Relaxed structures from a DFT study of interstitial H near the interface of Hf0.5Zr0.5O2/SiO2 on Si(001)

They can include metastable forms and reference structures, such as a clean host or a free molecule. Learned potentials proposed many of the starting structures, and made any amorphous part.

A periodic cell (H9Hf34O260Si244Zr32, charge +1), relaxed in HSE06:
579
Lattice="10.8885 10.8885 0 -10.8885 10.8885 0 1.0861 -0.355 38.0228" pbc="T T T"
O -8.029 13.611 0.149
O -2.558 8.109 0.21
O 2.862 13.611 0.152
O -2.559 18.997 0.21
Si -1.418 9.264 0.278
Si -6.853 14.735 0.298
Si 4.037 14.736 0.3
Si -1.42 20.153 0.276
Si 1.602 1.725 0.424
Si 2.014 7.052 0.391
Si -6.778 9.386 0.439
Si 4.112 9.387 0.44
Si 1.604 12.615 0.431
Si 2.012 17.941 0.391
Si -3.675 6.971 0.507
Si -3.675 17.858 0.509
Si -1.705 3.571 0.628
Si -3.376 12.684 0.592
Si 7.512 12.684 0.592
Si -1.704 14.46 0.631
Si 0.25 8.146 1.56
Si -8.055 10.941 1.631
Si 2.835 10.941 1.634
Si 0.249 19.036 1.559
Si 3.032 5.456 1.729
Si -2.402 10.901 1.726
Si 8.485 10.901 1.725
Si -5.213 13.667 1.671
Si 5.676 13.667 1.673
Si 3.031 16.346 1.729
Si -2.571 5.384 1.812
Si -5.247 8.19 1.755
Si 5.642 8.189 1.756
Si -2.571 16.272 1.815
Si 0.109 2.759 1.86
Si 0.109 13.649 1.865
Si -1.096 6.792 3.007
Si -9.356 9.534 3.008
Si 1.533 9.533 3.01
Si -6.614 12.265 2.989
Si 4.275 12.266 2.991
Si -1.096 17.682 3.008
Si 1.564 4.155 3.076
Si -6.541 6.799 3.134
Si 4.348 6.798 3.135
Si -3.85 9.568 3.056
Si 7.038 9.568 3.057
Si 1.564 15.045 3.079
Si -1.099 1.291 3.198
Si -3.959 4.108 3.167
Si -1.099 12.179 3.2
Si -3.961 14.995 3.168
Si -2.535 2.707 4.442
Si 0.218 5.487 4.448
Si -7.972 8.19 4.392
Si -2.479 8.163 4.379
Si 2.917 8.189 4.393
Si -5.255 10.914 4.391
Si 5.634 10.914 4.393
Si -7.957 13.627 4.386
Si -2.536 13.595 4.443
Si 2.932 13.627 4.388
Si 0.218 16.376 4.449
Si -2.479 19.052 4.38
Si -5.241 5.466 4.545
Si -10.628 10.836 4.503
Si 0.26 10.835 4.504
Si -5.241 16.354 4.545
Si -1.153 4.09 5.779
Si 4.255 4.081 5.81
Si -3.828 6.835 5.811
Si 1.572 6.844 5.786
Si -6.6 9.543 5.767
Si -1.149 9.496 5.802
Si 4.289 9.543 5.767
Si -9.28 12.259 5.794
Si -3.903 12.251 5.785
Si 1.609 12.259 5.795
Si 6.986 12.252 5.785
Si -1.153 14.979 5.778
Si 4.256 14.97 5.81
Si -3.828 17.723 5.811
Si 1.573 17.734 5.786
Si -1.148 20.385 5.802
Si 0.216 2.728 7.137
Si 2.913 5.472 7.141
Si -5.224 8.191 7.143
Si 5.664 8.191 7.143
Si -2.523 10.886 7.118
Si 8.366 10.886 7.119
Si -5.248 13.617 7.145
Si 0.216 13.617 7.137
Si 5.641 13.617 7.145
Si 2.914 16.361 7.141
Si -2.493 5.448 7.17
Si 0.21 8.158 7.17
Si -7.934 10.906 7.166
Si 2.955 10.906 7.166
Si -2.493 16.337 7.17
Si 0.21 19.047 7.171
Si -1.17 1.363 8.479
Si -3.887 4.083 8.502
Si 1.563 4.116 8.494
Si -6.591 6.811 8.495
Si -1.142 6.807 8.541
Si 4.297 6.81 8.495
Si -9.315 9.53 8.503
Si -3.859 9.548 8.506
Si 1.574 9.53 8.503
Si 7.03 9.548 8.506
Si -6.572 12.267 8.528
Si -1.17 12.251 8.479
Si 4.317 12.268 8.529
Si -3.886 14.971 8.502
Si 1.563 15.004 8.494
Si -1.141 17.696 8.541
Si 2.955 2.785 9.841
Si 0.17 10.869 9.832
Si 11.059 10.869 9.832
Si 2.955 13.674 9.841
Si -5.239 5.447 9.866
Si 0.213 5.443 9.89
Si 5.65 5.447 9.864
Si -7.934 8.182 9.863
Si -2.52 8.179 9.882
Si 2.954 8.182 9.862
Si 8.369 8.179 9.882
Si -5.192 10.913 9.874
Si 5.697 10.913 9.874
Si -2.538 13.596 9.859
Si 8.35 13.597 9.859
Si 0.213 16.331 9.89
Si 1.563 1.38 11.076
Si 1.563 12.269 11.076
Si -1.201 4.087 11.2
Si -3.899 6.819 11.222
Si 1.587 6.823 11.222
Si 6.989 6.818 11.22
Si -6.531 9.535 11.202
Si 4.358 9.534 11.201
Si -1.2 14.974 11.198
Si 1.588 17.71 11.222
Si 4.317 4.107 11.273
Si -1.181 9.541 11.268
Si 9.707 9.54 11.268
Si -3.859 12.248 11.291
Si 7.029 12.248 11.291
Si 4.317 14.995 11.275
Si 0.175 2.655 12.435
Si -7.92 10.975 12.404
Si 2.97 10.975 12.403
Si 0.176 13.544 12.437
Si -2.549 5.468 12.576
Si 2.967 5.518 12.609
Si -5.205 8.182 12.637
Si 0.22 8.176 12.581
Si 5.683 8.181 12.636
Si -2.548 16.355 12.572
Si 2.967 16.406 12.611
Si 0.221 19.064 12.581
Si -2.556 10.852 12.702
Si 8.332 10.851 12.701
Si -5.211 13.62 12.659
Si 5.678 13.62 12.661
Si 1.531 4.046 13.708
Si -9.22 9.607 13.746
Si 1.669 9.607 13.744
Si 1.532 14.933 13.712
Si -1.159 6.822 13.934
Si -6.61 12.206 13.93
Si -1.102 12.215 13.932
Si 4.279 12.204 13.93
Si 9.787 12.214 13.93
Si -1.159 17.708 13.931
Si -3.874 15.016 14.021
Si 7.014 15.016 14.024
Si -6.635 6.925 14.054
Si 4.254 6.922 14.052
Si -3.883 9.482 14.155
Si 7.005 9.48 14.153
Si 2.621 2.522 15.067
Si 0.044 5.183 15.066
Si 2.623 13.407 15.07
Si 0.044 16.071 15.066
Si 0.564 0.189 15.164
Si -2.162 2.975 15.187
Si -7.607 8.782 15.22
Si 3.28 8.778 15.217
Si -5.79 10.407 15.232
Si 5.097 10.403 15.231
Si 0.564 11.077 15.162
Si -2.164 13.864 15.188
Si -5.031 5.772 15.317
Si 5.859 5.768 15.315
Si 8.24 7.847 15.468
Si -2.648 7.85 15.473
O 1.564 1.399 15.606
O 1.565 12.285 15.61
O -1.048 4.088 15.674
O -1.049 14.977 15.675
O -3.824 6.768 15.779
O 7.064 6.766 15.777
H 0.828 5.805 16.155
H 0.827 16.696 16.154
O 3.043 3.332 16.412
O 3.051 14.213 16.417
O -2.729 13.106 16.524
O 8.167 13.102 16.522
O 0.32 10.254 16.564
H -5.512 10.833 16.633
H 5.376 10.83 16.633
O 0.324 21.148 16.569
O 5.134 5.389 16.726
O 2.496 8.657 16.688
O 5.13 16.289 16.73
O 2.501 19.553 16.693
O -1.984 8.109 16.967
O -1.978 18.995 16.958
Si 1.293 9.37 17.531
Si 1.295 20.262 17.536
O 6.468 14.438 17.941
Si 2.579 3.397 17.956
O -0.853 5.941 18.006
Si -3.027 13.618 18.024
Si 7.861 13.62 18.018
Si 2.584 14.283 17.96
O -4.422 14.433 17.959
O -0.85 16.827 18.006
O 1.062 4.003 18.089
Si 5.307 4.652 18.138
O 1.067 14.89 18.087
Si 5.31 15.543 18.136
Si -1.097 7.529 18.203
O 0.34 8.267 18.231
Si -1.095 18.417 18.197
O 0.342 19.153 18.227
O -1.672 3.503 18.508
O -1.667 14.387 18.505
O 3.816 4.22 18.638
Si -0.392 4.518 18.643
O -8.241 12.808 18.581
O 2.654 12.81 18.594
O 3.821 15.109 18.642
Si -0.389 15.404 18.641
O -8.917 10.271 18.704
O 1.975 10.271 18.691
O -3.395 12.396 18.99
O 7.484 12.402 18.986
O -4.957 5.583 19.316
O 5.919 5.588 19.314
Si -8.833 11.661 19.527
Si 2.058 11.653 19.527
O -1.861 18.657 19.64
O -1.858 7.763 19.653
O 0.548 1.26 19.911
O 0.553 12.14 19.916
O -4.236 10.098 20.002
O 6.647 10.107 20.002
O -0.18 4.758 20.223
O -0.174 15.639 20.221
Si -3.36 11.451 20.281
Si 7.521 11.46 20.279
O -1.774 11.138 20.502
O 9.108 11.153 20.503
Si -4.523 5.215 20.829
Si -4.529 16.108 20.826
O -7.965 11.505 20.879
O 2.927 11.478 20.876
Si -0.506 1.038 21.085
O -3.079 4.583 21.144
Si -0.504 11.919 21.087
O -3.08 15.473 21.116
Si -1.687 8.009 21.247
Si -1.695 18.899 21.236
Hf -4.901 8.811 21.312
Hf 5.987 8.817 21.313
O -4.549 6.68 21.542
O 6.339 6.689 21.531
O -5.615 15.071 21.475
O 5.269 15.071 21.471
O -0.525 8.969 21.643
O -0.539 19.868 21.634
O 3.25 5.784 21.721
O -3.83 12.116 21.669
O 7.048 12.135 21.661
O 3.224 16.665 21.679
Zr -1.163 4.485 21.837
Zr -1.176 15.372 21.824
O -0.856 2.425 21.923
O -6.751 8.249 21.913
O -0.86 13.307 21.919
O 4.146 8.261 21.959
O 7.842 8.581 22.042
O -1.556 6.612 22.121
O -3.043 8.573 22.054
O -1.562 17.498 22.098
O 2.85 3.173 22.211
Si 3.888 4.392 22.239
O 1.553 7.715 22.209
O 2.823 14.039 22.15
Si 3.849 15.26 22.173
O 1.539 18.612 22.167
O 0.16 0.304 22.372
Si 3.017 7.207 22.432
O 0.154 11.185 22.379
Si 2.999 18.095 22.383
O -5.454 10.255 22.618
O 5.429 10.271 22.615
Hf 3.125 11.948 22.776
Hf -7.759 11.956 22.783
O 0.397 4.805 23.188
Zr 0.695 9.249 23.17
O 0.385 15.699 23.177
Zr 0.689 20.141 23.152
O -8.293 9.988 23.306
O 2.592 9.996 23.327
Zr -3.311 6.653 23.364
Zr -3.314 17.539 23.357
Hf 6.572 11.764 23.549
Hf -4.306 11.75 23.56
O -6.004 12.817 23.607
O 4.869 12.829 23.601
O 1.596 1.839 23.77
O 1.59 12.727 23.763
O 3.819 15.47 23.839
O 3.844 4.611 23.896
O -4.411 5.044 23.937
O -4.425 15.921 23.875
Hf -0.446 1.569 23.978
O -2.032 4.881 23.983
Hf -0.458 12.453 23.977
O -2.484 12.877 24.041
O 8.409 12.866 24.041
O -2.039 15.775 23.975
O 3.338 7.218 24.102
O -5.052 7.597 24.096
O 5.874 7.622 24.11
O 3.313 18.087 24.058
Hf 1.851 3.844 24.222
Zr -6.458 9.211 24.157
Zr 4.446 9.211 24.166
Hf 1.819 14.728 24.207
O 0.563 7.847 24.729
O 0.572 18.741 24.707
Zr -0.455 6.032 24.776
O -0.265 10.658 24.807
O 10.636 10.659 24.795
Zr -0.476 16.933 24.77
O -2.177 18.346 24.83
O -2.209 7.433 24.871
O -4.644 10.162 24.943
O 6.242 10.188 24.937
Hf 5.036 5.936 25.044
Hf 4.933 16.792 24.954
O -7.176 11.219 25.133
O 3.716 11.237 25.146
Zr -3.382 14.52 25.069
Zr 7.513 14.496 25.071
O 0.114 3.084 25.31
O 0.11 13.968 25.302
O 1.386 5.494 25.497
O 1.376 16.384 25.488
O -4.315 12.575 25.571
O 6.56 12.614 25.558
Zr -6.352 13.091 25.765
Zr 4.525 13.094 25.767
O 2.71 13.938 25.938
O 2.709 3.023 25.951
O -5.303 14.916 25.981
O 5.593 14.97 26.03
Hf 2.151 7.331 26.071
O -7.2 8.772 26.063
O 3.702 8.783 26.076
Hf 2.123 18.226 26.06
O 6.697 6.287 26.387
O -4.371 6.486 26.465
O 3.755 16.97 26.55
O 3.756 6.053 26.571
O -2.248 9.775 26.639
O 8.628 9.763 26.582
O -1.066 6.047 26.676
O -1.097 16.913 26.656
Hf 8.306 7.588 26.839
Hf 10.535 10.462 26.842
Zr -4.075 10.67 26.81
Zr 6.839 10.652 26.802
O 1.469 0.793 26.932
H -4.857 7.227 26.881
Hf -2.467 7.65 26.887
O 1.28 9.142 26.942
Hf -0.324 10.485 26.86
O 1.483 11.694 26.934
O 1.266 20.027 26.932
O -2.903 3.826 26.962
Zr -7.865 10.476 26.968
Zr 3.038 10.48 26.976
O -2.9 14.652 26.967
O -0.951 1.491 27.121
O -0.931 12.387 27.134
Hf 0.938 2.732 27.215
Hf 0.935 13.635 27.213
O -6.159 11.775 27.396
O 4.715 11.802 27.407
O -4.395 8.803 27.618
O 6.513 8.84 27.633
Zr -4.383 15.828 27.954
Zr 6.476 15.755 28.026
O 1.909 6.893 28.113
O -0.898 7.947 28.14
O 1.883 17.78 28.099
O -0.927 18.824 28.109
O -3.607 12.05 28.234
O 7.275 12.061 28.22
O -0.499 3.944 28.266
O -0.491 14.835 28.259
O 2.25 3.777 28.392
O 2.256 14.685 28.38
Hf -2.006 13.421 28.465
Hf 8.883 13.417 28.46
O -5.968 14.566 28.52
Zr 3.363 5.484 28.567
O -2.858 6.199 28.57
O 4.908 14.558 28.582
Zr 3.342 16.398 28.561
O -2.859 17.075 28.604
Hf -0.925 16.773 28.826
Hf -0.923 5.872 28.854
O -5.67 6.426 28.892
O 5.21 6.422 28.918
O -0.238 10.345 28.946
O 10.616 10.349 28.932
O -8.109 9.71 28.953
O 2.808 9.697 28.953
Zr 0.866 8.532 29.073
Zr 0.817 19.422 29.057
Zr 5.605 12.727 29.3
Zr -5.273 12.795 29.275
O 0.911 1.885 29.44
O 0.929 12.785 29.439
Hf 5.771 8.35 29.468
Hf -5.102 8.368 29.503
O -3.583 14.37 29.484
O 7.31 14.389 29.478
O -5.472 10.472 29.716
O 5.414 10.508 29.737
O -7.145 12.399 29.954
O 3.724 12.391 29.963
O 0.202 6.952 30.201
O 0.189 17.841 30.193
Hf 2.361 2.973 30.286
O -1.619 12.775 30.341
O 9.248 12.779 30.335
Hf 2.373 13.881 30.273
O 2.904 5.101 30.446
O 2.899 16.021 30.438
O -3.482 8.232 30.463
O 7.376 8.225 30.46
Hf -7.278 10.377 30.596
Hf 3.6 10.371 30.616
Zr 0.013 11.401 30.668
Zr 10.892 11.385 30.663
O -1.324 4.685 30.824
O -1.324 15.56 30.822
O -6.463 8.489 30.984
O 4.434 8.503 30.986
O 0.949 9.375 30.976
O 0.901 20.266 30.968
O -5.032 13.403 31.329
O 5.863 13.391 31.334
Zr 7.936 14.148 31.507
Zr -2.956 14.153 31.496
O 1.979 0.867 31.674
O 1.066 3.699 31.736
O 1.975 11.751 31.691
O 1.077 14.592 31.729
Si -0.291 4.52 32.049
Si -3.141 8.43 32.031
Si 7.725 8.428 32.022
Si -0.29 15.401 32.043
O 3.517 3.386 32.14
O 3.533 14.295 32.12
O -3.804 4.953 32.168
Hf 0.309 7.882 32.242
O -3.796 15.846 32.173
Hf 0.285 18.767 32.236
O 2.427 7.224 32.347
O -1.68 7.874 32.274
O -1.702 18.76 32.268
O -3.394 9.975 32.4
O 7.487 9.975 32.396
O -0.989 11.017 32.369
O 9.892 11.024 32.369
O 2.415 18.119 32.352
Zr 2.538 5.195 32.564
Si -6.048 13.497 32.603
Si 4.841 13.504 32.604
Zr 2.531 16.09 32.561
O 0.365 5.832 32.704
O -3.06 12.614 32.711
O 7.827 12.614 32.722
O 0.36 16.718 32.697
O -4.343 7.616 32.849
O -7.665 9.856 32.768
O 3.233 9.856 32.788
O 6.529 7.617 32.856
O 4.759 5.975 33.048
Si -2.459 11.157 33.021
Si 8.423 11.152 33.024
O -6.615 12.015 32.969
O 4.265 12.029 32.978
O 4.762 16.876 33.05
Hf -6.818 7.975 33.061
Hf 4.086 7.971 33.059
Si -8.126 11.38 33.073
Si 2.76 11.378 33.088
O -1.104 3.617 33.158
Si -4.481 5.971 33.194
Si 6.404 5.966 33.197
O -1.09 14.497 33.161
O -5.45 14.212 33.937
O 5.435 14.22 33.939
O 0.316 8.732 34.026
O 0.3 19.619 34.02
O 1.935 0.796 34.387
O 1.934 11.681 34.402
O 2.46 5.242 34.511
O 2.458 16.135 34.507
O -3.671 5.856 34.598
O -2.614 10.978 34.638
O 8.266 10.972 34.64
O -3.679 16.745 34.605
Si -0.884 3.45 34.824
Si -0.881 14.34 34.825
O 3.438 7.648 34.907
O 3.428 18.543 34.91
O 0.64 2.893 35.162
O 0.641 13.784 35.17
O -1.606 7.472 35.334
O -2.077 13.408 35.335
O 8.813 13.402 35.333
O -1.616 18.362 35.337
O 3.498 2.54 35.413
O -1.237 4.919 35.378
O 3.496 13.433 35.418
O -1.238 15.811 35.375
Si 1.97 1.956 35.533
Si 2.467 6.492 35.542
Si -0.118 8.156 35.462
Si 1.969 12.846 35.542
Si -5.766 13.691 35.47
Si 5.12 13.695 35.471
Si 2.459 17.383 35.542
Si -0.127 19.045 35.459
Si -2.38 6.072 35.575
O -4.67 12.476 35.601
O 6.216 12.479 35.598
Si -2.385 16.959 35.577
Si 7.825 12.15 35.657
Si -3.06 12.152 35.657
O 0.959 7.008 35.817
O 0.95 17.896 35.812
O -0.071 9.231 36.703
O -5.445 14.691 36.714
O 5.444 14.693 36.716
O -0.074 20.119 36.701
O 1.886 1.261 36.99
O 2.888 5.919 36.998
O 1.886 12.152 36.999
O 2.88 16.81 36.997
O -3.006 6.009 37.067
O -3.006 16.892 37.071
H -5.048 9.604 37.248
H 5.842 9.604 37.25
O -2.721 11.703 37.156
O 8.162 11.704 37.156
H -0.15 3.632 37.313
H -0.15 14.523 37.317
O -6.777 7.902 37.986
O 4.112 7.903 37.987
